Relaxed surfaces of MnZn8Al16W6V (Pm)

Miller indices refer to the conventional cell with roughly a = 4.9 Å, b = 5.3 Å, c = 18.1 Å, beta = 99.9°. A slab's termination, or an adsorbate's site, needn't be the most stable one. Unless it was free, the lattice is the bulk crystal's, which may come from another functional.

A (001) slab (32 Al, 2 Mn, 2 V, 12 W and 16 Zn atoms, net moment 4.4 μB), relaxed in RPBE with the first 32 atoms held:
64
Lattice="7.3257 0 0 -0.617 7.2996 0 0 0 30.6541" pbc="T T F"
Zn 5.773 2.296 5.92
Zn 1.801 5.945 5.92
Al 3.133 1.448 6.075
Al 1.179 3.243 6.075
Al 6.487 5.098 6.075
Al 4.533 6.893 6.075
Mn 0.519 0.565 6.255
Mn 3.873 4.215 6.255
Al 6.153 0.742 8.37
Zn 1.522 1.656 8.375
Al 4.192 2.543 8.37
W 6.853 3.471 8.402
Al 2.181 4.391 8.37
Zn 4.877 5.306 8.375
Al 0.221 6.193 8.37
W 2.882 7.121 8.402
W 2.497 2.717 10.647
W 5.851 6.366 10.647
Zn 4.5 0.911 10.669
Al 7.163 1.812 10.653
Al 5.174 3.64 10.653
Zn 0.529 4.561 10.669
Al 3.191 5.462 10.653
Al 1.203 7.29 10.653
Zn 0.129 0.14 12.921
Al 2.803 1.055 12.929
W 5.474 1.97 12.936
Al 0.815 2.882 12.929
Zn 3.483 3.79 12.921
Al 6.157 4.705 12.929
W 1.502 5.62 12.936
Al 4.17 6.532 12.929
Al 5.774 0.304 15.2
W 1.12 1.218 15.2
Al 3.788 2.13 15.2
Zn 6.455 3.038 15.196
Al 1.803 3.954 15.2
W 4.474 4.868 15.2
Al -0.183 5.779 15.2
Zn 2.484 6.688 15.196
W 4.086 0.46 17.447
W 0.115 4.11 17.447
Al 6.758 1.376 17.473
Zn 2.105 2.291 17.488
Al 4.773 3.2 17.473
Al 2.787 5.026 17.473
Zn 5.46 5.941 17.488
Al 0.802 6.85 17.473
Al 2.404 0.63 19.748
Zn 5.064 1.524 19.728
Al 0.425 2.449 19.748
Al 5.759 4.28 19.748
Zn 1.093 5.174 19.728
Al 3.78 6.099 19.748
W 3.099 3.372 19.767
W 6.453 7.022 19.767
V 6.048 2.595 21.892
V 2.077 6.245 21.892
Al 3.414 1.674 22.027
Al 1.38 3.543 22.027
Al 6.769 5.323 22.027
Al 4.734 7.193 22.027
Zn 0.824 0.896 22.163
Zn 4.178 4.546 22.163

A (001) slab (32 Al, 2 Mn, 2 V, 12 W and 16 Zn atoms, net moment 4.4 μB), relaxed in RPBE with the first 32 atoms held:
64
Lattice="7.3257 0 0 -0.617 7.2996 0 0 0 30.6541" pbc="T T F"
Zn 0.819 0.891 5.992
Zn 4.174 4.541 5.992
Al 3.411 1.671 6.125
Al 1.377 3.54 6.125
Al 6.765 5.321 6.125
Al 4.732 7.189 6.125
V 6.045 2.593 6.259
V 2.074 6.242 6.259
Al 2.401 0.626 8.405
Zn 5.062 1.522 8.42
Al 0.422 2.445 8.405
W 3.094 3.366 8.393
Al 5.755 4.276 8.405
Zn 1.09 5.172 8.42
Al 3.776 6.095 8.405
W 6.448 7.016 8.393
W 4.088 0.463 10.697
Al 6.752 1.372 10.679
Zn 2.09 2.274 10.677
Al 4.769 3.194 10.679
W 0.117 4.112 10.697
Al 2.781 5.021 10.679
Zn 5.444 5.924 10.677
Al 0.798 6.844 10.679
Al 5.772 0.301 12.952
W 1.116 1.215 12.964
Al 3.785 2.127 12.952
Zn 6.455 3.038 12.952
Al 1.801 3.951 12.952
W 4.471 4.864 12.964
Al -0.186 5.777 12.952
Zn 2.484 6.688 12.952
Zn 0.131 0.142 15.224
Al 2.802 1.054 15.227
W 5.47 1.967 15.221
Al 0.814 2.881 15.227
Zn 3.485 3.792 15.224
Al 6.156 4.704 15.227
W 1.499 5.617 15.221
Al 4.169 6.53 15.227
Zn 4.487 0.897 17.498
Al 7.156 1.806 17.502
W 2.502 2.723 17.481
Al 5.168 3.633 17.502
Zn 0.516 4.547 17.498
Al 3.185 5.456 17.502
W 5.857 6.373 17.481
Al 1.197 7.283 17.502
Al 6.149 0.736 19.78
Zn 1.524 1.658 19.763
Al 4.187 2.539 19.78
W 6.846 3.464 19.755
Al 2.178 4.386 19.78
Zn 4.878 5.308 19.763
Al 0.216 6.189 19.78
W 2.875 7.114 19.755
Mn 0.517 0.563 21.887
Mn 3.872 4.213 21.887
Al 3.128 1.445 22.075
Al 1.176 3.239 22.075
Al 6.483 5.094 22.075
Al 4.53 6.889 22.075
Zn 5.768 2.29 22.229
Zn 1.797 5.94 22.229

A (001) slab with H added as an adsorbate (32 Al, 1 H, 2 Mn, 2 V, 12 W and 16 Zn atoms, net moment 3.8 μB), relaxed in RPBE with the first 32 atoms held:
65
Lattice="7.3257 0 0 -0.617 7.2996 0 0 0 30.6541" pbc="T T F"
Zn 5.773 2.296 5.92
Zn 1.801 5.945 5.92
Al 3.133 1.448 6.075
Al 1.179 3.243 6.075
Al 6.487 5.098 6.075
Al 4.533 6.893 6.075
Mn 0.519 0.565 6.255
Mn 3.873 4.215 6.255
Al 6.153 0.742 8.37
Zn 1.522 1.656 8.375
Al 4.192 2.543 8.37
W 6.853 3.471 8.402
Al 2.181 4.391 8.37
Zn 4.877 5.306 8.375
Al 0.221 6.193 8.37
W 2.882 7.121 8.402
W 2.497 2.717 10.647
W 5.851 6.366 10.647
Zn 4.5 0.911 10.669
Al 7.163 1.812 10.653
Al 5.174 3.64 10.653
Zn 0.529 4.561 10.669
Al 3.191 5.462 10.653
Al 1.203 7.29 10.653
Zn 0.129 0.14 12.921
Al 2.803 1.055 12.929
W 5.474 1.97 12.936
Al 0.815 2.882 12.929
Zn 3.483 3.79 12.921
Al 6.157 4.705 12.929
W 1.502 5.62 12.936
Al 4.17 6.532 12.929
Al 5.774 0.305 15.199
W 1.119 1.219 15.199
Al 3.788 2.131 15.201
Zn 6.455 3.039 15.197
Al 1.803 3.954 15.2
W 4.474 4.868 15.201
Al -0.183 5.78 15.198
Zn 2.485 6.69 15.196
W 4.086 0.465 17.449
W 0.113 4.11 17.45
Al 6.759 1.377 17.472
Zn 2.104 2.292 17.489
Al 4.776 3.201 17.477
Al 2.787 5.026 17.473
Zn 5.46 5.942 17.486
Al 0.801 6.848 17.47
Al 2.397 0.629 19.738
Zn 5.064 1.52 19.741
Al 0.415 2.445 19.748
Zn 1.098 5.171 19.727
Al 3.781 6.104 19.739
W 3.097 3.366 19.779
Al 5.753 4.277 19.758
W 6.459 7.018 19.757
V 5.995 2.592 21.919
V 2.091 6.25 21.888
Al 3.427 1.676 22.026
Al 1.365 3.534 22.014
Al 6.791 5.334 22.01
Al 4.768 7.192 22.02
Zn 0.802 0.9 22.212
Zn 4.199 4.574 22.179
H 4.603 2.761 23.068
